Relaxed structures: Pm-3m NiAl(111) on Fm-3m K2Pt(111)

7 cells of NiAl(111) on 4 of K2Pt(111), with [3-1-2] along [10-1]; the film is strained by −0.9% and −0.9% in the plane and +0.5% along its normal. The learned potential PET-MAD placed the film on the substrate, for up to three pairs of terminations. DFT then relaxed up to 6 Å on each side of the interface, with the rest of the substrate held and the rest of the film rigid, and the same atoms of each slab alone.

The interface (49 Al, 48 K, 49 Ni and 24 Pt atoms), relaxed in r2SCAN+rVV10:
170
Lattice="10.5998 0 0 -5.2999 9.1797 0 0 0 50.4" pbc="T T F"
K 0.008 0.014 7.542
K 5.308 0.014 7.542
K -2.642 4.604 7.542
K 2.658 4.604 7.542
Pt 2.655 1.543 8.701
Pt 7.955 1.543 8.701
Pt 0.005 6.133 8.701
Pt 5.305 6.133 8.701
K 0.01 3.073 9.78
K 5.31 3.073 9.78
K -2.64 7.663 9.78
K 2.66 7.663 9.78
K 2.65 1.532 11.932
K 7.95 1.532 11.932
K 0 6.122 11.932
K 5.3 6.122 11.932
Pt 0 3.06 13.001
Pt 5.3 3.06 13.001
Pt -2.65 7.65 13.001
Pt 2.65 7.65 13.001
K 0 0 14.082
K 5.3 0 14.082
K -2.65 4.59 14.082
K 2.65 4.59 14.082
K 0 3.06 16.246
K 5.3 3.06 16.246
K -2.65 7.65 16.246
K 2.65 7.65 16.246
Pt 0 0 17.328
Pt 5.3 0 17.328
Pt -2.65 4.59 17.328
Pt 2.65 4.59 17.328
K 2.65 1.53 18.41
K 7.95 1.53 18.41
K 0 6.12 18.41
K 5.3 6.12 18.41
K 0 0 20.573
K 5.3 0 20.573
K -2.65 4.59 20.573
K 2.65 4.59 20.573
Pt 2.65 1.53 21.655
Pt 7.95 1.53 21.655
Pt 0 6.12 21.655
Pt 5.3 6.12 21.655
K 0 3.06 22.737
K 5.3 3.06 22.737
K -2.65 7.65 22.737
K 2.65 7.65 22.737
K 2.65 1.53 24.901
K 7.95 1.53 24.901
K 0 6.12 24.901
K 5.3 6.12 24.901
Pt 0 3.06 25.983
Pt 5.3 3.06 25.983
Pt -2.65 7.65 25.983
Pt 2.65 7.65 25.983
K 5.317 0.073 26.663
K 2.573 4.565 26.667
K -5.234 9.124 26.663
K -2.646 4.596 26.818
K -0.965 2.241 28.963
K 5.053 4.262 28.979
K -1.501 7.263 28.999
K 2.633 7.643 29.153
K 6.549 1.745 29.998
K 0.493 4.786 29.995
K 6.148 7.208 29.977
K 2.635 1.526 30.266
Pt 7.935 4.593 30.68
Pt 9.529 0.264 31.432
Pt 3.41 5.383 31.434
Pt 0.308 8.113 31.438
Ni 8.676 2.518 32.233
Ni 5.791 4.985 32.233
Ni -1.225 6.253 32.233
Ni 2.652 7.65 32.282
Ni 4.93 1.111 32.449
Ni 1.86 3.708 32.451
Ni -4.153 8.927 32.452
Al 7.253 0.651 32.934
Al 0.324 1.952 32.889
Al 4.182 3.322 32.887
Al 1.11 5.95 32.929
Al 4.89 7.151 32.935
Al -1.859 8.477 32.894
Al 7.951 4.584 33.116
Ni 2.65 1.525 33.801
Ni 6.423 2.801 33.825
Ni -0.338 4.152 33.825
Ni -3.427 6.8 33.826
Ni 9.48 0.191 34.017
Ni 3.389 5.458 34.019
Ni 0.402 8.1 34.023
Al 4.911 1.099 34.742
Al 8.71 2.406 34.652
Al 1.89 3.688 34.743
Al 5.689 5.014 34.655
Al -1.138 6.327 34.654
Al 2.657 7.64 34.707
Al -4.138 8.955 34.746
Ni 7.204 0.655 35.501
Ni 0.367 1.949 35.487
Ni 4.17 3.283 35.49
Ni -2.645 4.581 35.544
Ni 1.128 5.894 35.496
Ni 4.929 7.189 35.502
Ni -1.874 8.503 35.49
Al 2.655 1.519 36.329
Al 6.44 2.834 36.327
Al -0.376 4.141 36.326
Al -3.399 6.765 36.328
Al 9.472 0.206 36.387
Al 3.41 5.452 36.386
Al 0.384 8.077 36.387
Ni 8.711 2.399 37.143
Ni 5.69 5.02 37.148
Ni -1.128 6.326 37.149
Ni 4.928 1.101 37.166
Ni 1.886 3.703 37.17
Ni 2.659 7.643 37.171
Ni -4.144 8.945 37.171
Al 7.199 0.64 37.999
Al 0.385 1.952 37.999
Al 4.17 3.263 37.999
Al 7.956 4.575 37.999
Al 1.142 5.886 37.999
Al 4.928 7.197 37.999
Al -1.887 8.509 37.999
Ni 9.47 0.204 38.837
Ni 2.656 1.516 38.837
Ni 6.442 2.827 38.837
Ni -0.372 4.139 38.837
Ni 3.413 5.45 38.837
Ni -3.401 6.761 38.837
Ni 0.385 8.073 38.837
Al 4.927 1.079 39.654
Al 8.713 2.391 39.654
Al 1.899 3.702 39.654
Al 5.685 5.014 39.654
Al -1.13 6.325 39.654
Al 2.656 7.636 39.654
Al -4.158 8.948 39.654
Ni 7.198 0.641 40.457
Ni 0.384 1.952 40.457
Ni 4.17 3.264 40.457
Ni 7.956 4.575 40.457
Ni 1.141 5.886 40.457
Ni 4.927 7.198 40.457
Ni -1.887 8.509 40.457
Al 9.469 0.204 41.384
Al 2.655 1.515 41.384
Al 6.44 2.827 41.384
Al -0.374 4.138 41.384
Al 3.412 5.449 41.384
Al -3.402 6.761 41.384
Al 0.383 8.072 41.384
Ni 4.927 1.081 42.084
Ni 8.713 2.392 42.084
Ni 1.899 3.703 42.084
Ni 5.684 5.015 42.084
Ni -1.13 6.326 42.084
Ni 2.656 7.638 42.084
Ni -4.159 8.949 42.084
Al 7.197 0.641 42.907
Al 0.382 1.952 42.907
Al 4.168 3.264 42.907
Al 7.954 4.575 42.907
Al 1.14 5.887 42.907
Al 4.925 7.198 42.907
Al -1.889 8.509 42.907

The strained slab of Pm-3m NiAl(111) alone (49 Al and 49 Ni atoms), relaxed in r2SCAN+rVV10:
98
Lattice="10.5998 0 0 -5.2999 9.1797 0 0 0 24" pbc="T T F"
Ni 4.919 1.091 6.774
Ni 8.705 2.403 6.774
Ni 1.891 3.714 6.774
Ni 5.677 5.025 6.774
Ni -1.138 6.337 6.774
Ni 2.648 7.648 6.774
Ni -4.166 8.96 6.774
Al 7.192 0.654 7.288
Al 0.378 1.966 7.288
Al 4.163 3.277 7.288
Al 7.949 4.588 7.288
Al 1.135 5.9 7.288
Al 4.92 7.211 7.288
Al -1.894 8.523 7.288
Ni 9.464 0.218 8.122
Ni 2.649 1.53 8.122
Ni 6.435 2.841 8.122
Ni -0.379 4.153 8.122
Ni 3.406 5.464 8.122
Ni -3.408 6.775 8.122
Ni 0.378 8.087 8.122
Al 4.921 1.09 9.043
Al 8.707 2.402 9.043
Al 1.893 3.713 9.043
Al 5.678 5.024 9.043
Al -1.136 6.336 9.043
Al 2.65 7.647 9.043
Al -4.164 8.959 9.043
Ni 7.192 0.652 9.822
Ni 0.378 1.963 9.822
Ni 4.163 3.275 9.822
Ni 7.949 4.586 9.822
Ni 1.135 5.897 9.822
Ni 4.921 7.209 9.822
Ni -1.894 8.52 9.822
Al 9.464 0.215 10.649
Al 2.65 1.526 10.649
Al 6.435 2.837 10.65
Al -0.379 4.149 10.649
Al 3.407 5.46 10.649
Al -3.407 6.772 10.649
Al 0.378 8.083 10.649
Ni 4.923 1.093 11.479
Ni 8.709 2.405 11.478
Ni 1.895 3.716 11.479
Ni 5.68 5.027 11.478
Ni -1.134 6.339 11.478
Ni 2.652 7.65 11.478
Ni -4.162 8.961 11.478
Al 7.195 0.648 12.31
Al 0.38 1.96 12.31
Al 4.166 3.271 12.31
Al 7.952 4.582 12.31
Al 1.138 5.894 12.31
Al 4.923 7.205 12.31
Al -1.891 8.517 12.31
Ni 9.466 0.212 13.147
Ni 2.652 1.524 13.147
Ni 6.437 2.835 13.147
Ni -0.377 4.146 13.147
Ni 3.409 5.458 13.147
Ni -3.405 6.769 13.147
Ni 0.38 8.08 13.147
Al 4.923 1.087 13.964
Al 8.709 2.398 13.964
Al 1.895 3.71 13.964
Al 5.68 5.021 13.964
Al -1.134 6.333 13.964
Al 2.652 7.644 13.964
Al -4.162 8.956 13.964
Ni 7.194 0.648 14.767
Ni 0.38 1.96 14.767
Ni 4.165 3.271 14.767
Ni 7.951 4.583 14.767
Ni 1.137 5.894 14.767
Ni 4.923 7.205 14.767
Ni -1.892 8.517 14.767
Al 9.465 0.212 15.695
Al 2.65 1.523 15.695
Al 6.436 2.834 15.695
Al -0.378 4.146 15.695
Al 3.407 5.457 15.695
Al -3.407 6.769 15.695
Al 0.379 8.08 15.695
Ni 4.923 1.088 16.394
Ni 8.708 2.4 16.394
Ni 1.894 3.711 16.394
Ni 5.68 5.022 16.394
Ni -1.134 6.334 16.394
Ni 2.651 7.645 16.394
Ni -4.163 8.957 16.394
Al 7.192 0.649 17.217
Al 0.378 1.96 17.217
Al 4.164 3.272 17.217
Al 7.949 4.583 17.217
Al 1.135 5.894 17.217
Al 4.921 7.206 17.217
Al -1.893 8.517 17.217

The interface (49 Al, 48 K, 49 Ni and 24 Pt atoms), relaxed in r2SCAN+rVV10:
170
Lattice="10.5998 0 0 -5.2999 9.1797 0 0 0 50.4" pbc="T T F"
K 0.008 0.014 7.35
K 5.308 0.014 7.35
K -2.642 4.604 7.35
K 2.658 4.604 7.35
Pt 2.655 1.543 8.508
Pt 7.955 1.543 8.508
Pt 0.005 6.133 8.508
Pt 5.305 6.133 8.508
K 0.01 3.073 9.587
K 5.31 3.073 9.587
K -2.64 7.663 9.587
K 2.66 7.663 9.587
K 2.65 1.532 11.74
K 7.95 1.532 11.74
K 0 6.122 11.74
K 5.3 6.122 11.74
Pt 0 3.06 12.808
Pt 5.3 3.06 12.808
Pt -2.65 7.65 12.808
Pt 2.65 7.65 12.808
K 0 0 13.89
K 5.3 0 13.89
K -2.65 4.59 13.89
K 2.65 4.59 13.89
K 0 3.06 16.054
K 5.3 3.06 16.054
K -2.65 7.65 16.054
K 2.65 7.65 16.054
Pt 0 0 17.135
Pt 5.3 0 17.135
Pt -2.65 4.59 17.135
Pt 2.65 4.59 17.135
K 2.65 1.53 18.217
K 7.95 1.53 18.217
K 0 6.12 18.217
K 5.3 6.12 18.217
K 0 0 20.381
K 5.3 0 20.381
K -2.65 4.59 20.381
K 2.65 4.59 20.381
Pt 2.65 1.53 21.463
Pt 7.95 1.53 21.463
Pt 0 6.12 21.463
Pt 5.3 6.12 21.463
K 0 3.06 22.545
K 5.3 3.06 22.545
K -2.65 7.65 22.545
K 2.65 7.65 22.545
K 2.65 1.53 24.708
K 7.95 1.53 24.708
K 0 6.12 24.708
K 5.3 6.12 24.708
Pt 0 3.06 25.79
Pt 5.3 3.06 25.79
Pt -2.65 7.65 25.79
Pt 2.65 7.65 25.79
K -2.653 4.594 26.388
K 5.324 0.058 26.591
K 2.584 4.573 26.589
K -5.248 9.116 26.591
K -0.75 2.474 28.898
K 5.14 3.861 28.938
K -1.845 7.335 28.945
K 2.641 7.615 28.879
K 2.596 1.503 30.096
K 6.907 1.56 30.105
K 0.429 5.126 30.073
K 5.863 6.914 30.07
Pt 9.661 0.208 31.185
Pt 3.319 5.263 31.194
Pt 0.277 8.178 31.196
Pt 7.939 4.537 31.765
Al 2.647 7.603 32.31
Al 8.865 2.308 32.477
Al 5.543 4.857 32.473
Al -1.182 6.451 32.473
Al 4.856 0.946 32.6
Al 1.984 3.675 32.607
Al -4.218 8.99 32.604
Ni 6.444 2.747 33.432
Ni -0.357 4.139 33.43
Ni -3.459 6.726 33.423
Ni 2.644 1.478 33.525
Ni 9.419 0.165 33.657
Ni 3.419 5.44 33.668
Ni 0.385 8.001 33.667
Al 7.174 0.605 34.178
Al 0.383 1.951 34.203
Al 4.184 3.198 34.205
Al 7.943 4.537 34.233
Al 1.136 5.841 34.187
Al 4.923 7.171 34.185
Al -1.936 8.462 34.204
Ni 8.703 2.35 35.018
Ni 5.67 4.974 35.018
Ni -1.141 6.289 35.021
Ni 2.647 7.603 35.014
Ni 4.92 1.028 35.066
Ni 1.899 3.67 35.066
Ni -4.18 8.918 35.063
Al 2.648 1.479 35.926
Al 6.438 2.792 35.883
Al -0.385 4.105 35.882
Al -3.413 6.72 35.879
Al 9.455 0.169 35.972
Al 3.41 5.42 35.976
Al 0.38 8.025 35.975
Ni 7.179 0.606 36.706
Ni 0.373 1.928 36.713
Ni 4.175 3.215 36.711
Ni 7.946 4.537 36.683
Ni 1.13 5.833 36.714
Ni 4.93 7.16 36.713
Ni -1.908 8.46 36.708
Al 4.918 1.041 37.563
Al 8.702 2.363 37.553
Al 1.891 3.661 37.562
Al 5.687 4.972 37.551
Al -1.144 6.279 37.553
Al 2.648 7.6 37.554
Al -4.163 8.911 37.562
Ni 9.465 0.172 38.383
Ni 2.651 1.483 38.383
Ni 6.436 2.794 38.383
Ni -0.378 4.106 38.383
Ni 3.408 5.417 38.383
Ni -3.406 6.729 38.383
Ni 0.379 8.04 38.383
Al 7.192 0.608 39.233
Al 0.378 1.92 39.233
Al 4.163 3.231 39.233
Al 7.949 4.542 39.233
Al 1.135 5.854 39.233
Al 4.921 7.165 39.233
Al -1.894 8.477 39.233
Ni 4.92 1.045 40.032
Ni 8.705 2.356 40.032
Ni 1.891 3.668 40.032
Ni 5.677 4.979 40.032
Ni -1.137 6.291 40.032
Ni 2.648 7.602 40.032
Ni -4.166 8.913 40.032
Al 9.463 0.172 40.831
Al 2.649 1.483 40.831
Al 6.435 2.794 40.831
Al -0.38 4.106 40.831
Al 3.406 5.417 40.831
Al -3.408 6.729 40.831
Al 0.378 8.04 40.831
Ni 7.193 0.61 41.731
Ni 0.379 1.921 41.731
Ni 4.165 3.232 41.731
Ni 7.95 4.544 41.731
Ni 1.136 5.855 41.731
Ni 4.922 7.166 41.731
Ni -1.892 8.478 41.731
Al 4.922 1.047 42.575
Al 8.708 2.358 42.575
Al 1.894 3.669 42.575
Al 5.679 4.981 42.575
Al -1.135 6.292 42.575
Al 2.651 7.604 42.575
Al -4.163 8.915 42.575
Ni 9.466 0.172 43.099
Ni 2.652 1.483 43.099
Ni 6.438 2.795 43.099
Ni -0.376 4.106 43.099
Ni 3.409 5.417 43.099
Ni -3.405 6.729 43.099
Ni 0.381 8.04 43.099

The strained slab of Pm-3m NiAl(111) alone (49 Al and 49 Ni atoms), relaxed in r2SCAN+rVV10:
98
Lattice="10.5998 0 0 -5.2999 9.1797 0 0 0 24" pbc="T T F"
Al 4.914 1.034 6.764
Al 8.7 2.345 6.764
Al 1.886 3.657 6.764
Al 5.671 4.968 6.764
Al -1.143 6.279 6.764
Al 2.643 7.591 6.765
Al -4.171 8.902 6.764
Ni 9.459 0.159 7.616
Ni 2.645 1.47 7.615
Ni 6.43 2.782 7.616
Ni -0.384 4.093 7.616
Ni 3.402 5.404 7.616
Ni -3.413 6.716 7.616
Ni 0.373 8.027 7.616
Al 7.189 0.596 8.282
Al 0.375 1.907 8.282
Al 4.161 3.219 8.282
Al 7.946 4.53 8.282
Al 1.132 5.842 8.282
Al 4.918 7.153 8.282
Al -1.897 8.464 8.282
Ni 4.918 1.03 9.2
Ni 8.704 2.342 9.2
Ni 1.889 3.653 9.2
Ni 5.675 4.965 9.2
Ni -1.139 6.276 9.2
Ni 2.647 7.587 9.2
Ni -4.168 8.899 9.2
Al 9.461 0.159 10.031
Al 2.647 1.47 10.031
Al 6.433 2.782 10.031
Al -0.381 4.093 10.031
Al 3.404 5.404 10.031
Al -3.41 6.716 10.031
Al 0.376 8.027 10.031
Ni 7.191 0.593 10.823
Ni 0.377 1.905 10.823
Ni 4.162 3.216 10.823
Ni 7.948 4.527 10.823
Ni 1.134 5.839 10.823
Ni 4.919 7.15 10.823
Ni -1.895 8.461 10.823
Al 4.918 1.034 11.678
Al 8.704 2.345 11.678
Al 1.889 3.656 11.678
Al 5.675 4.968 11.679
Al -1.139 6.279 11.679
Al 2.647 7.591 11.679
Al -4.168 8.902 11.678
Ni 9.46 0.166 12.501
Ni 2.646 1.477 12.501
Ni 6.432 2.788 12.501
Ni -0.382 4.1 12.501
Ni 3.403 5.411 12.501
Ni -3.411 6.723 12.501
Ni 0.375 8.034 12.501
Al 7.187 0.602 13.351
Al 0.373 1.913 13.351
Al 4.159 3.225 13.351
Al 7.944 4.536 13.351
Al 1.13 5.848 13.351
Al 4.916 7.159 13.351
Al -1.898 8.47 13.351
Ni 4.915 1.039 14.15
Ni 8.701 2.35 14.15
Ni 1.887 3.662 14.15
Ni 5.672 4.973 14.15
Ni -1.142 6.284 14.15
Ni 2.644 7.596 14.15
Ni -4.17 8.907 14.15
Al 9.459 0.166 14.948
Al 2.644 1.477 14.948
Al 6.43 2.788 14.948
Al -0.384 4.1 14.948
Al 3.401 5.411 14.948
Al -3.413 6.723 14.948
Al 0.373 8.034 14.948
Ni 7.189 0.603 15.848
Ni 0.374 1.915 15.848
Ni 4.16 3.226 15.848
Ni 7.946 4.537 15.848
Ni 1.132 5.849 15.848
Ni 4.917 7.16 15.848
Ni -1.897 8.472 15.848
Al 4.917 1.041 16.693
Al 8.703 2.352 16.693
Al 1.889 3.663 16.693
Al 5.674 4.975 16.693
Al -1.14 6.286 16.693
Al 2.646 7.598 16.693
Al -4.168 8.909 16.693
Ni 9.462 0.166 17.217
Ni 2.647 1.477 17.217
Ni 6.433 2.788 17.217
Ni -0.381 4.1 17.217
Ni 3.405 5.411 17.217
Ni -3.41 6.723 17.217
Ni 0.376 8.034 17.217
